Relaxed structures from a DFT study of Zr on In's site at the intrinsic stacking fault on (111) in InAs (F-43m)

They can include metastable forms, forms that only their symmetry keeps from distorting, and reference structures, such as a clean host or a free molecule. Many lattices were held, and may come from another functional. Learned potentials proposed many of the starting structures, and made any amorphous part.

A periodic cell with the fault and a point defect at one site (96 As, 95 In and 1 Zr atoms, charge +1), relaxed in r2SCAN:
192
Lattice="13.0058 -7.5089 0 0 15.0178 0 0 0 28.3332" pbc="T T T"
As 6.503 -3.755 2.646
As 10.838 -3.755 2.643
As 0 0 2.645
As 4.335 0 2.644
As 8.671 -0.001 2.646
As 2.167 3.754 2.644
As 6.503 3.754 2.644
As 10.837 3.754 2.646
As 0 7.509 2.646
As 4.335 7.509 2.645
As 8.669 7.508 2.646
As 2.167 11.263 2.643
In 8.672 -5.007 3.525
In 2.168 -1.252 3.523
In 6.503 -1.251 3.523
In 10.839 -1.252 3.525
In 0 2.503 3.523
In 4.335 2.503 3.523
In 8.67 2.502 3.525
In 2.168 6.257 3.523
In 6.502 6.257 3.525
In 10.838 6.257 3.524
In 0 10.013 3.525
In 4.335 10.013 3.525
As 8.672 -5.008 6.184
As 2.168 -1.251 6.182
As 6.504 -1.252 6.182
As 10.84 -1.252 6.184
As 0 2.502 6.182
As 4.335 2.503 6.182
As 8.669 2.501 6.184
As 2.168 6.258 6.182
As 6.501 6.257 6.184
As 10.837 6.256 6.182
As 0 10.013 6.184
As 4.336 10.014 6.184
In 10.84 -6.259 7.06
In 4.336 -2.5 7.06
In 8.673 -2.504 7.058
In 6.501 1.249 7.06
In 2.168 1.252 7.058
In 10.839 1.252 7.061
In 0.003 5.005 7.06
In 4.333 5.005 7.06
In 8.669 5.005 7.059
In 2.168 8.762 7.058
In 6.503 8.76 7.061
In 0 12.517 7.06
As 10.834 -6.256 9.724
As 8.67 -2.503 9.716
As 13.003 -2.501 9.723
As 2.167 1.251 9.722
As 6.507 1.253 9.723
As 10.838 1.252 9.719
As 4.338 5.008 9.723
As 8.671 5.006 9.717
As 2.168 8.76 9.716
As 6.503 8.76 9.719
As -0.001 12.511 9.723
As 4.336 12.511 9.723
In 6.507 -3.756 10.604
In 10.835 -3.752 10.603
In 4.342 -0.004 10.589
In 8.674 -0.002 10.604
In 2.168 3.762 10.589
In 6.507 3.757 10.603
In 10.835 3.753 10.604
In 0.001 7.513 10.604
In 4.335 7.513 10.603
In 8.668 7.507 10.604
In 13 7.505 10.589
In 2.168 11.259 10.603
As 6.505 -3.754 13.269
As 10.832 -3.75 13.266
As 0.017 0.01 13.287
As 4.317 0.011 13.287
As 8.672 -0.002 13.268
As 2.168 3.734 13.287
As 6.51 3.758 13.267
As 10.836 3.755 13.268
As 0.001 7.512 13.269
As 4.334 7.511 13.268
As 8.669 7.507 13.269
As 2.168 11.256 13.266
Zr 2.167 1.252 14.137
In 10.812 -6.241 14.176
In 8.666 -2.5 14.173
In 12.979 -2.487 14.175
In 6.53 1.267 14.176
In 10.838 1.252 14.17
In 4.363 5.021 14.175
In 8.676 5.009 14.173
In 2.168 8.755 14.172
In 6.503 8.761 14.17
In 0 12.484 14.176
In 4.335 12.484 14.176
As 10.832 -6.255 16.829
As 8.672 -2.503 16.829
As 13.001 -2.498 16.829
As 2.168 1.252 16.753
As 6.51 1.253 16.829
As 10.839 1.252 16.826
As 4.34 5.011 16.829
As 8.67 5.006 16.829
As 2.168 8.762 16.829
As 6.503 8.761 16.826
As -0.001 12.509 16.829
As 4.337 12.509 16.829
In 6.51 -3.757 17.719
In 10.836 -3.753 17.721
In 4.355 -0.01 17.711
In 8.677 -0.003 17.719
In 2.168 3.777 17.711
In 6.505 3.756 17.721
In 10.832 3.751 17.719
In 0.001 7.517 17.718
In 4.336 7.517 17.719
In 8.665 7.505 17.719
In 12.988 7.499 17.711
In 2.168 11.261 17.721
As 10.835 -3.753 20.368
As 0.006 0.004 20.359
As 4.329 0.003 20.358
As 8.671 0.002 20.367
As 13.004 -0.001 20.366
As 2.167 3.748 20.357
As 6.505 3.756 20.368
As 10.84 3.753 20.367
As 4.337 7.508 20.367
As 8.67 7.511 20.367
As 2.168 11.26 20.368
As 6.501 11.262 20.367
In 6.503 -1.251 21.245
In 4.339 2.505 21.25
In 2.168 6.257 21.245
In 10.839 6.258 21.245
In 8.669 -5.005 21.255
In 13.002 -5.004 21.25
In 10.837 -1.25 21.255
In 8.672 2.504 21.255
In 6.504 6.258 21.255
In 0 10.01 21.255
In 4.336 10.01 21.255
In 2.168 13.762 21.25
As 8.67 -5.005 23.906
As 2.168 -1.251 23.901
As 6.5 -1.25 23.898
As 10.837 -1.251 23.905
As 0 2.503 23.901
As 4.335 2.502 23.9
As 8.671 2.503 23.906
As 2.167 6.254 23.898
As 6.504 6.257 23.906
As 10.841 6.259 23.898
As 0 10.011 23.905
As 4.335 10.011 23.905
In 10.838 -6.257 24.787
In 4.335 -2.503 24.786
In 8.668 -2.501 24.786
In 2.168 1.251 24.786
In 6.503 1.252 24.786
In 10.838 1.252 24.79
In 0 5.006 24.786
In 4.335 5.006 24.786
In 8.674 5.008 24.786
In 2.168 8.757 24.786
In 6.503 8.76 24.79
In 0 12.514 24.787
As 10.838 -6.258 27.44
As 4.335 -2.504 27.44
As 8.669 -2.502 27.439
As 2.167 1.251 27.439
As 6.502 1.251 27.44
As 10.838 1.251 27.443
As -0.001 5.006 27.44
As 4.335 5.005 27.44
As 8.671 5.006 27.44
As 2.167 8.758 27.439
As 6.503 8.76 27.443
As -0.001 12.515 27.44
In 6.503 -3.755 28.324
In 10.837 -3.754 28.32
In 0 0 28.322
In 4.335 0 28.321
In 8.67 0 28.323
In 2.167 3.754 28.321
In 6.504 3.755 28.321
In 10.838 3.754 28.323
In 0 7.509 28.324
In 4.335 7.508 28.323
In 8.671 7.509 28.323
In 2.167 11.262 28.32

A periodic cell with the fault and a point defect at one site (96 As, 95 In and 1 Zr atoms, charge +1), relaxed in r2SCAN:
192
Lattice="13.0058 -7.5089 0 0 15.0178 0 0 0 28.3332" pbc="T T T"
As 6.508 -3.756 2.646
As 10.84 -3.752 2.643
As 0.001 0 2.643
As 4.338 -0.001 2.643
As 8.672 0 2.64
As 2.169 3.756 2.643
As 6.501 3.752 2.646
As 10.838 3.754 2.643
As 0.001 7.514 2.646
As 4.337 7.509 2.64
As 8.671 7.508 2.643
As 2.171 11.263 2.643
In 8.677 -5.008 3.523
In 2.17 -1.251 3.516
In 6.507 -1.252 3.519
In 10.839 -1.248 3.519
In 0.002 2.504 3.516
In 4.332 2.501 3.523
In 8.67 2.502 3.52
In 2.17 6.26 3.519
In 6.502 6.257 3.52
In 10.839 6.257 3.516
In 0.002 10.018 3.523
In 4.339 10.011 3.519
As 8.672 -5.005 6.188
As 2.176 -1.255 6.181
As 6.509 -1.255 6.179
As 10.84 -1.245 6.179
As 0.001 2.511 6.181
As 4.337 2.503 6.187
As 8.667 2.501 6.179
As 2.168 6.263 6.179
As 6.5 6.254 6.179
As 10.833 6.254 6.181
As 0.002 10.012 6.188
As 4.342 10.01 6.179
In 10.843 -6.259 7.041
In 2.167 1.25 7.04
In 0.002 12.518 7.041
In 4.346 -2.508 7.057
In 8.679 -2.499 7.061
In 6.504 1.245 7.061
In 10.834 1.256 7.061
In 0.002 5.017 7.057
In 4.331 5.009 7.061
In 8.663 5.001 7.057
In 2.176 8.765 7.061
In 6.505 8.754 7.061
As 10.87 -6.276 9.736
As 4.342 -2.507 9.714
As 8.672 -2.503 9.718
As 2.137 1.234 9.736
As 6.502 1.252 9.718
As 10.84 1.253 9.718
As 0.001 5.013 9.714
As 4.336 5.005 9.718
As 8.665 5.002 9.714
As 2.168 8.761 9.718
As 6.505 8.761 9.718
As 0 12.552 9.736
In 6.509 -3.757 10.62
In 10.842 -3.73 10.623
Zr 0 0 10.627
In 4.356 -0.015 10.623
In 8.672 0 10.621
In 10.816 3.745 10.624
In 2.166 3.78 10.624
In 6.499 3.752 10.621
In 0.001 7.515 10.62
In 4.336 7.509 10.621
In 8.652 7.494 10.624
In 2.191 11.253 10.623
As 0.001 0 13.236
As 6.502 -3.754 13.277
As 10.837 -3.749 13.277
As 4.34 -0.002 13.277
As 8.671 0 13.277
As 2.169 3.76 13.277
As 6.504 3.755 13.277
As 10.834 3.751 13.277
As 0 7.508 13.277
As 4.335 7.509 13.277
As 8.666 7.507 13.277
As 2.172 11.26 13.277
In 10.813 -6.243 14.176
In 4.337 -2.505 14.174
In 8.664 -2.501 14.173
In 10.839 1.244 14.173
In 2.193 1.266 14.176
In 6.508 1.255 14.173
In -0.001 5.008 14.174
In 4.341 5.008 14.173
In 8.668 5.004 14.175
In 2.167 8.753 14.173
In 6.498 8.764 14.173
In 0 12.485 14.176
As 10.84 -6.259 16.827
As 4.337 -2.504 16.829
As 8.67 -2.503 16.828
As 2.165 1.25 16.828
As 6.503 1.251 16.829
As 10.837 1.251 16.828
As -0.001 5.008 16.829
As 4.335 5.006 16.829
As 8.668 5.005 16.829
As 2.168 8.76 16.828
As 6.502 8.76 16.828
As 0 12.517 16.827
In 6.505 -3.756 17.715
In 10.839 -3.751 17.713
In 0 0 17.717
In 4.338 -0.003 17.713
In 8.67 0 17.716
In 2.167 3.758 17.713
In 6.501 3.753 17.716
In 10.835 3.753 17.713
In 0 7.511 17.716
In 4.335 7.509 17.716
In 8.668 7.507 17.713
In 2.171 11.262 17.713
As 6.501 -3.755 20.365
As 10.837 -3.757 20.363
As -0.001 -0.001 20.366
As 4.333 0 20.363
As 8.669 -0.001 20.366
As 2.167 3.752 20.363
As 6.502 3.754 20.366
As 10.838 3.754 20.363
As -0.001 7.507 20.365
As 4.334 7.508 20.366
As 8.67 7.509 20.363
As 2.165 11.263 20.363
In 8.669 -5.006 21.248
In 2.168 -1.252 21.249
In 6.501 -1.251 21.248
In 10.837 -1.253 21.248
In -0.001 2.503 21.249
In 4.335 2.503 21.248
In 8.671 2.503 21.248
In 2.167 6.256 21.248
In 6.503 6.258 21.248
In 10.836 6.256 21.249
In -0.001 10.011 21.248
In 4.333 10.012 21.248
As 8.67 -5.007 23.901
As 2.167 -1.252 23.902
As 6.502 -1.252 23.901
As 10.838 -1.252 23.901
As -0.001 2.503 23.902
As 4.335 2.502 23.901
As 8.67 2.503 23.901
As 2.167 6.256 23.901
As 6.503 6.257 23.901
As 10.837 6.257 23.902
As -0.001 10.011 23.901
As 4.334 10.012 23.901
In 10.837 -6.258 24.783
In 4.335 -2.503 24.784
In 8.67 -2.503 24.782
In 2.168 1.251 24.783
In 6.502 1.251 24.782
In 10.838 1.251 24.782
In 0 5.006 24.784
In 4.335 5.006 24.782
In 8.67 5.005 24.785
In 2.167 8.76 24.782
In 6.503 8.76 24.782
In 0 12.514 24.783
As 10.839 -6.258 27.439
As 4.337 -2.504 27.441
As 8.671 -2.504 27.438
As 2.168 1.251 27.439
As 6.503 1.252 27.438
As 10.839 1.251 27.438
As 0.001 5.008 27.441
As 4.336 5.005 27.438
As 8.67 5.005 27.441
As 2.168 8.76 27.438
As 6.504 8.76 27.438
As 0 12.515 27.439
In 6.506 -3.756 28.32
In 10.839 -3.754 28.317
In 0.001 0 28.317
In 4.336 0 28.317
In 8.671 0 28.315
In 2.168 3.755 28.317
In 6.502 3.753 28.32
In 10.839 3.754 28.317
In 0.001 7.511 28.32
In 4.336 7.509 28.315
In 8.671 7.509 28.317
In 2.169 11.263 28.317

A periodic cell with the fault and a point defect at one site (96 As, 95 In and 1 Zr atoms, charge +1), relaxed in r2SCAN:
192
Lattice="13.0058 -7.5089 0 0 15.0178 0 0 0 28.3332" pbc="T T T"
As 13.004 -7.509 2.646
As 6.5 -3.753 2.646
As 10.837 -3.755 2.645
As 4.334 0 2.645
As 8.669 0 2.649
As 13.004 -0.002 2.645
As 2.166 3.754 2.645
As 6.503 3.756 2.645
As 10.837 3.755 2.645
As 4.334 7.509 2.649
As 8.669 7.509 2.645
As 2.166 11.264 2.645
In 8.669 -5.005 3.526
In 2.167 -1.251 3.527
In 6.501 -1.251 3.529
In 10.837 -1.252 3.529
In -0.001 2.503 3.527
In 4.335 2.504 3.526
In 8.67 2.504 3.529
In 2.166 6.257 3.529
In 6.503 6.258 3.529
In 10.837 6.258 3.527
In -0.001 10.011 3.526
In 4.334 10.013 3.529
As 8.67 -5.007 6.182
As 2.168 -1.252 6.183
As 6.503 -1.253 6.185
As 10.839 -1.252 6.186
As 0 2.502 6.183
As 4.336 2.502 6.182
As 8.67 2.503 6.185
As 2.167 6.256 6.185
As 6.503 6.256 6.185
As 10.839 6.257 6.183
As 0 10.01 6.182
As 4.336 10.011 6.185
In 10.838 -6.258 7.061
In 4.335 -2.503 7.065
In 8.672 -2.504 7.064
In 2.169 1.251 7.061
In 6.503 1.25 7.064
In 10.839 1.252 7.063
In 0.001 5.004 7.065
In 4.335 5.005 7.064
In 8.672 5.006 7.065
In 2.168 8.76 7.064
In 6.504 8.759 7.064
In 0.001 12.514 7.061
As 10.841 -6.259 9.72
As 4.337 -2.504 9.723
As 8.673 -2.505 9.722
As 2.169 1.25 9.72
As 6.504 1.249 9.722
As 10.839 1.251 9.721
As 0.002 5.004 9.723
As 4.336 5.004 9.721
As 8.673 5.005 9.723
As 2.17 8.759 9.721
As 6.505 8.758 9.721
As 0.002 12.514 9.72
In 6.506 -3.756 10.603
In 10.84 -3.758 10.603
In 0.002 -0.001 10.602
In 4.336 -0.001 10.604
In 8.672 -0.001 10.603
In 2.17 3.751 10.604
In 6.504 3.753 10.602
In 10.842 3.754 10.603
In 0.002 7.508 10.603
In 4.337 7.507 10.603
In 8.674 7.508 10.603
In 2.168 11.263 10.603
As 6.506 -3.756 13.269
As 10.84 -3.752 13.275
As 0.002 -0.002 13.276
As 4.341 -0.004 13.275
As 8.673 -0.002 13.27
As 10.837 3.75 13.275
As 2.17 3.757 13.275
As 6.505 3.753 13.269
As 0.002 7.507 13.269
As 4.338 7.507 13.27
As 8.669 7.505 13.275
As 2.174 11.259 13.275
In 10.833 -6.255 14.138
In 2.176 1.253 14.139
In 0.002 12.504 14.138
In 4.34 -2.507 14.155
In 8.669 -2.503 14.155
In 10.84 1.245 14.155
In 6.508 1.252 14.155
In 0.002 5.008 14.155
In 4.341 5.005 14.155
In 8.669 5.002 14.155
In 2.169 8.754 14.155
In 6.501 8.761 14.155
As 10.854 -6.266 16.836
As 4.342 -2.507 16.819
As 8.669 -2.503 16.819
As 2.156 1.242 16.837
As 10.842 1.248 16.819
As 6.506 1.254 16.819
As 0.002 5.011 16.819
As 4.34 5.005 16.819
As 8.667 5.002 16.819
As 2.169 8.757 16.819
As 6.503 8.763 16.819
As 0.002 12.531 16.836
In 6.509 -3.757 17.718
In 10.839 -3.724 17.722
Zr 0.001 0 17.665
In 4.365 -0.016 17.722
In 8.672 0 17.716
In 10.814 3.738 17.722
In 2.17 3.785 17.722
In 6.501 3.751 17.719
In 0.002 7.513 17.718
In 4.337 7.508 17.716
In 8.645 7.494 17.722
In 2.196 11.246 17.722
As 0 0.001 20.289
As 6.5 -3.752 20.367
As 10.831 -3.753 20.368
As 4.34 0.007 20.368
As 8.671 0.001 20.365
As 10.842 3.749 20.368
As 2.176 3.756 20.368
As 6.507 3.757 20.367
As 0.001 7.506 20.367
As 4.336 7.51 20.365
As 8.667 7.516 20.368
As 2.165 11.258 20.368
In 2.184 -1.259 21.247
In 0 2.522 21.247
In 10.823 6.249 21.247
In 8.664 -5 21.26
In 6.508 -1.252 21.258
In 10.838 -1.246 21.258
In 4.344 2.509 21.26
In 8.668 2.501 21.258
In 2.17 6.263 21.258
In 6.5 6.258 21.257
In 0.001 10.004 21.26
In 4.339 10.01 21.258
As 8.666 -5.002 23.908
As 10.835 -1.252 23.906
As 2.159 -1.246 23.894
As 6.501 -1.248 23.906
As -0.001 2.496 23.894
As 4.338 2.506 23.908
As 8.672 2.504 23.906
As 2.168 6.257 23.906
As 6.503 6.261 23.906
As 10.844 6.263 23.895
As -0.001 10.009 23.908
As 4.332 10.013 23.906
In 10.833 -6.254 24.788
In 4.332 -2.5 24.783
In 8.668 -2.5 24.795
In 2.171 1.255 24.788
In 6.504 1.254 24.795
In 10.837 1.251 24.795
In -0.001 5.005 24.783
In 4.337 5.009 24.795
In 8.672 5.009 24.783
In 2.167 8.759 24.795
In 6.5 8.763 24.795
In -0.001 12.512 24.788
As 10.837 -6.257 27.439
As 4.329 -2.5 27.436
As 8.667 -2.501 27.445
As 13.004 -2.507 27.435
As 2.165 1.252 27.439
As 6.502 1.253 27.445
As 10.837 1.251 27.445
As 4.335 5.008 27.445
As 8.673 5.009 27.435
As 13.004 5.008 27.439
As 2.165 8.76 27.445
As 6.5 8.762 27.445
In 13.004 -7.508 28.325
In 6.498 -3.751 28.325
In 10.836 -3.754 28.325
In 4.334 0.002 28.324
In 8.669 0.001 28.33
In 13.004 -0.003 28.325
In 2.167 3.755 28.324
In 6.505 3.758 28.325
In 10.838 3.755 28.325
In 4.334 7.51 28.33
In 8.669 7.511 28.325
In 2.165 11.264 28.325

A periodic cell with the fault and a point defect at one site (96 As, 95 In and 1 Zr atoms, charge +1), relaxed in r2SCAN:
192
Lattice="13.0058 -7.5089 0 0 15.0178 0 0 0 28.3332" pbc="T T T"
In 6.506 -3.757 0.002
In 10.831 -3.75 0.004
In 4.357 -0.012 0.001
In 8.675 -0.001 0.001
In 2.168 3.779 0.001
In 6.511 3.759 0.006
In 10.836 3.752 0.001
In 0 7.513 0.002
In 4.337 7.513 0.001
In 8.667 7.508 0.001
In 12.984 7.496 0.003
In 2.168 11.254 0.004
As 0.005 0.003 2.648
As 4.331 0.003 2.646
As 8.67 0.002 2.649
As 2.168 3.749 2.646
As 10.841 3.754 2.65
As 4.337 7.507 2.649
As 8.672 7.511 2.65
As 6.501 -3.755 2.651
As 10.835 -3.752 2.652
As 6.507 3.756 2.653
As -0.001 7.508 2.651
As 2.168 11.26 2.652
In 8.669 -5.005 3.539
In 13.002 -5.003 3.535
In 6.504 -1.251 3.532
In 10.837 -1.25 3.539
In 4.341 2.506 3.535
In 8.674 2.504 3.539
In 2.168 6.258 3.532
In 6.505 6.26 3.539
In 10.838 6.257 3.532
In 0.001 10.01 3.539
In 4.336 10.01 3.539
In 2.169 13.761 3.535
As 8.67 -5.005 6.189
As 2.168 -1.251 6.186
As 10.838 -1.251 6.189
As 6.501 -1.25 6.183
As 0.001 2.503 6.186
As 4.336 2.503 6.186
As 8.672 2.504 6.189
As 2.168 6.254 6.183
As 6.505 6.258 6.189
As 10.842 6.259 6.184
As 0.001 10.011 6.189
As 4.336 10.011 6.189
In 10.839 -6.256 7.071
In 4.336 -2.503 7.071
In 8.669 -2.501 7.07
In 2.169 1.252 7.071
In 6.504 1.252 7.071
In 10.839 1.252 7.074
In 0 5.006 7.071
In 4.337 5.006 7.071
In 8.674 5.008 7.07
In 2.169 8.758 7.07
In 6.504 8.76 7.074
In 0.002 12.514 7.071
As 10.839 -6.257 9.723
As 4.336 -2.503 9.723
As 8.67 -2.502 9.722
As 2.168 1.252 9.723
As 6.504 1.251 9.723
As 10.839 1.252 9.726
As 0.001 5.006 9.723
As 4.336 5.006 9.723
As 8.672 5.007 9.723
As 2.168 8.759 9.722
As 6.504 8.76 9.726
As 0.001 12.515 9.723
In 6.504 -3.754 10.611
In 10.839 -3.754 10.608
In 0.001 0 10.609
In 4.336 0 10.609
In 8.671 0 10.611
In 2.169 3.755 10.609
In 6.504 3.755 10.608
In 10.839 3.755 10.611
In 0.002 7.509 10.611
In 4.336 7.509 10.611
In 8.672 7.509 10.611
In 2.169 11.263 10.608
As 6.504 -3.754 13.274
As 10.839 -3.755 13.271
As 0 -0.001 13.273
As 4.335 0 13.272
As 8.67 -0.001 13.273
As 2.168 3.754 13.272
As 6.503 3.754 13.272
As 10.838 3.755 13.274
As 0.001 7.508 13.274
As 4.334 7.508 13.273
As 8.671 7.508 13.273
As 2.168 11.263 13.271
In 10.838 -6.258 14.156
In 4.334 -2.503 14.156
In 8.672 -2.504 14.158
In 2.167 1.251 14.155
In 6.502 1.251 14.155
In 10.838 1.251 14.154
In 0 5.005 14.156
In 4.335 5.005 14.156
In 8.669 5.005 14.158
In 2.168 8.762 14.158
In 6.503 8.759 14.154
In 0 12.514 14.156
As 4.338 -2.503 16.822
As 8.675 -2.505 16.824
As 2.168 1.251 16.821
As 6.505 1.25 16.822
As 10.839 1.251 16.819
As 0.001 5.007 16.822
As 4.335 5.007 16.822
As 8.668 5.004 16.824
As 2.168 8.764 16.824
As 6.503 8.76 16.819
As 10.837 8.759 16.822
As -0.001 12.514 16.822
In 6.506 -3.756 17.697
In 10.843 -3.757 17.699
In 0 0 17.694
In 4.336 0 17.693
In 8.674 -0.001 17.696
In 2.169 3.755 17.693
In 6.5 3.752 17.7
In 10.837 3.753 17.697
In 0.001 7.512 17.697
In 4.336 7.512 17.696
In 8.669 7.508 17.697
In 2.169 11.268 17.699
As 6.508 -3.757 20.356
As 10.838 -3.754 20.363
As 4.342 -0.004 20.356
As 8.674 -0.003 20.355
As 2.168 3.762 20.357
As 6.503 3.754 20.364
As 10.833 3.752 20.355
As 0 7.514 20.356
As 4.335 7.514 20.355
As 8.666 7.506 20.355
As 12.999 7.505 20.358
As 2.168 11.263 20.363
In 6.512 -1.257 21.234
In 2.168 -1.249 21.216
In 10.844 -1.249 21.238
In 0.003 2.502 21.216
In 4.333 2.501 21.216
In 8.671 2.496 21.238
In 13.001 2.507 21.238
In 2.168 6.268 21.234
In 6.497 6.261 21.238
In 10.829 6.252 21.234
In 4.341 10.015 21.237
In 8.672 10.005 21.238
As 8.672 -5.005 23.896
As 6.508 -1.255 23.892
As 10.838 -1.253 23.895
As 2.168 -1.221 23.912
As 0.027 2.487 23.912
As 4.308 2.487 23.912
As 8.669 2.503 23.896
As 2.168 6.264 23.892
As 6.503 6.255 23.895
As 10.832 6.254 23.892
As 0.002 10.012 23.896
As 4.335 10.012 23.895
In 4.359 -2.514 24.798
In 8.676 -2.506 24.794
In 6.524 1.236 24.798
Zr 2.167 1.251 24.783
In 10.839 1.251 24.793
In 0.003 5.032 24.798
In 4.332 5.031 24.798
In 8.666 5.002 24.794
In 12.982 4.995 24.798
In 10.817 8.745 24.798
In 2.168 8.766 24.794
In 6.503 8.76 24.793
As 10.835 -6.252 27.446
As 8.667 -2.501 27.443
As 12.999 -2.503 27.445
As 2.167 1.251 27.401
As 6.507 1.257 27.445
As 10.839 1.251 27.443
As 4.343 5.006 27.445
As 8.673 5.007 27.444
As 2.168 8.756 27.443
As 6.503 8.761 27.443
As 0.004 12.509 27.446
As 4.332 12.509 27.445

A periodic cell with the fault and a point defect at one site (96 As, 95 In and 1 Zr atoms, charge +1), relaxed in r2SCAN:
192
Lattice="13.0058 -7.5089 0 0 15.0178 0 0 0 28.3332" pbc="T T T"
In 6.509 -3.757 0.002
In 10.842 -3.728 0.003
In 4.357 -0.015 0.004
In 8.671 0.001 -0.001
In 10.815 3.745 0.004
In 2.165 3.781 0.004
In 6.498 3.752 0.002
In 0.001 7.515 0.001
In 4.336 7.51 -0.001
In 8.651 7.494 0.003
In 2.192 11.253 0.004
As 0.002 0 2.61
As 8.672 0.001 2.649
As 4.337 7.51 2.649
As 6.503 -3.753 2.651
As 10.833 -3.753 2.651
As 4.341 0.006 2.652
As 10.843 3.749 2.651
As 2.176 3.756 2.652
As 6.507 3.756 2.651
As 0.002 7.507 2.651
As 8.669 7.515 2.651
As 2.166 11.258 2.651
In 8.666 -5.001 3.544
In 2.192 -1.264 3.541
In 6.509 -1.252 3.541
In 10.839 -1.247 3.541
In 0.002 2.53 3.541
In 4.344 2.508 3.545
In 8.67 2.501 3.541
In 10.817 6.245 3.542
In 2.171 6.262 3.541
In 6.501 6.257 3.541
In 0.002 10.005 3.544
In 4.34 10.01 3.541
As 8.669 -5.004 6.192
As 10.838 -1.252 6.19
As 2.165 -1.248 6.186
As 6.504 -1.249 6.19
As 0.002 2.498 6.186
As 4.34 2.505 6.192
As 8.674 2.503 6.19
As 2.171 6.257 6.19
As 6.505 6.26 6.19
As 10.845 6.261 6.186
As 0.002 10.008 6.192
As 4.335 10.012 6.19
In 10.835 -6.254 7.074
In 4.338 -2.503 7.071
In 8.671 -2.501 7.078
In 2.174 1.255 7.074
In 6.507 1.252 7.078
In 10.839 1.25 7.078
In 0.002 5.007 7.071
In 4.338 5.008 7.078
In 8.672 5.006 7.071
In 2.17 8.759 7.078
In 6.503 8.761 7.078
In 0.002 12.51 7.074
As 10.839 -6.257 9.724
As 4.333 -2.501 9.722
As 8.67 -2.502 9.727
As 2.168 1.252 9.723
As 6.504 1.252 9.727
As 10.839 1.251 9.727
As 0 5.003 9.721
As 4.336 5.007 9.727
As 8.673 5.008 9.721
As 2.168 8.76 9.727
As 6.502 8.761 9.727
As 0 12.516 9.724
In 6.501 -3.753 10.614
In 10.838 -3.754 10.614
In 0.001 0.001 10.614
In 4.336 0.001 10.613
In 8.671 0 10.616
In 2.169 3.755 10.613
In 6.506 3.756 10.613
In 10.839 3.755 10.613
In 0.001 7.507 10.613
In 4.336 7.509 10.617
In 8.671 7.51 10.614
In 2.168 11.264 10.614
As 6.501 -3.754 13.274
As 10.837 -3.754 13.274
As -0.001 0 13.274
As 4.334 0 13.274
As 8.67 0 13.276
As 2.166 3.755 13.274
As 6.503 3.755 13.274
As 10.837 3.755 13.274
As -0.001 7.508 13.274
As 4.334 7.509 13.276
As 8.67 7.509 13.274
As 2.167 11.264 13.274
In 10.836 -6.258 14.159
In 4.333 -2.503 14.161
In 8.669 -2.504 14.16
In 13.004 -2.503 14.161
In 2.166 1.251 14.159
In 6.501 1.252 14.159
In 10.837 1.252 14.159
In 4.334 5.005 14.159
In 8.669 5.006 14.161
In 13.004 5.006 14.159
In 2.166 8.76 14.159
In 6.502 8.76 14.16
As 10.837 -6.257 16.823
As 4.335 -2.503 16.825
As 8.669 -2.503 16.822
As 13.004 -2.501 16.825
As 2.167 1.252 16.822
As 6.501 1.252 16.822
As 10.837 1.252 16.822
As 4.334 5.006 16.822
As 8.668 5.006 16.825
As 2.166 8.761 16.822
As 6.502 8.761 16.823
As -0.001 12.515 16.822
In 6.504 -3.755 17.703
In 10.837 -3.754 17.701
In -0.001 0.001 17.7
In 4.334 0.001 17.701
In 8.67 0.001 17.699
In 2.167 3.755 17.7
In 6.5 3.754 17.703
In 10.837 3.755 17.701
In -0.001 7.512 17.703
In 4.334 7.51 17.699
In 8.67 7.51 17.701
In 2.167 11.264 17.701
As 13.004 -7.508 20.358
As 6.505 -3.756 20.362
As 10.837 -3.752 20.359
As 4.335 -0.001 20.359
As 8.669 0.001 20.356
As 13.004 0.005 20.362
As 2.166 3.757 20.359
As 6.498 3.753 20.362
As 10.835 3.754 20.359
As 4.333 7.51 20.356
As 8.667 7.508 20.359
As 2.167 11.263 20.359
In 8.674 -5.008 21.238
In 2.167 -1.251 21.231
In 6.504 -1.252 21.236
In 10.836 -1.248 21.235
In -0.001 2.505 21.231
In 4.329 2.501 21.238
In 8.667 2.502 21.236
In 13.004 2.509 21.239
In 2.167 6.261 21.235
In 6.499 6.257 21.235
In 10.836 6.258 21.231
In 4.336 10.011 21.236
As 8.669 -5.005 23.903
As 2.174 -1.255 23.896
As 6.506 -1.254 23.895
As 10.838 -1.245 23.895
As -0.001 2.512 23.896
As 4.334 2.504 23.903
As 8.664 2.501 23.895
As 2.166 6.264 23.895
As 6.497 6.255 23.895
As 10.83 6.254 23.896
As -0.001 10.012 23.903
As 4.34 10.01 23.895
In 10.84 -6.258 24.754
In 4.344 -2.508 24.774
In 8.676 -2.499 24.778
In 6.502 1.245 24.778
In 2.164 1.251 24.755
In 10.832 1.256 24.778
In -0.001 5.018 24.774
In 4.328 5.01 24.778
In 8.661 5.001 24.774
In 2.173 8.765 24.778
In 6.503 8.754 24.778
In -0.001 12.519 24.755
As 4.342 -2.506 27.432
As 8.671 -2.503 27.436
As 6.502 1.253 27.436
As 10.84 1.253 27.436
As 0 5.014 27.432
As 4.336 5.005 27.436
As 8.664 5.003 27.432
As 2.167 8.762 27.436
As 6.505 8.762 27.436
As 10.867 -6.273 27.451
As 2.141 1.236 27.452
As 0 12.548 27.452
Zr 0 0.001 28.324
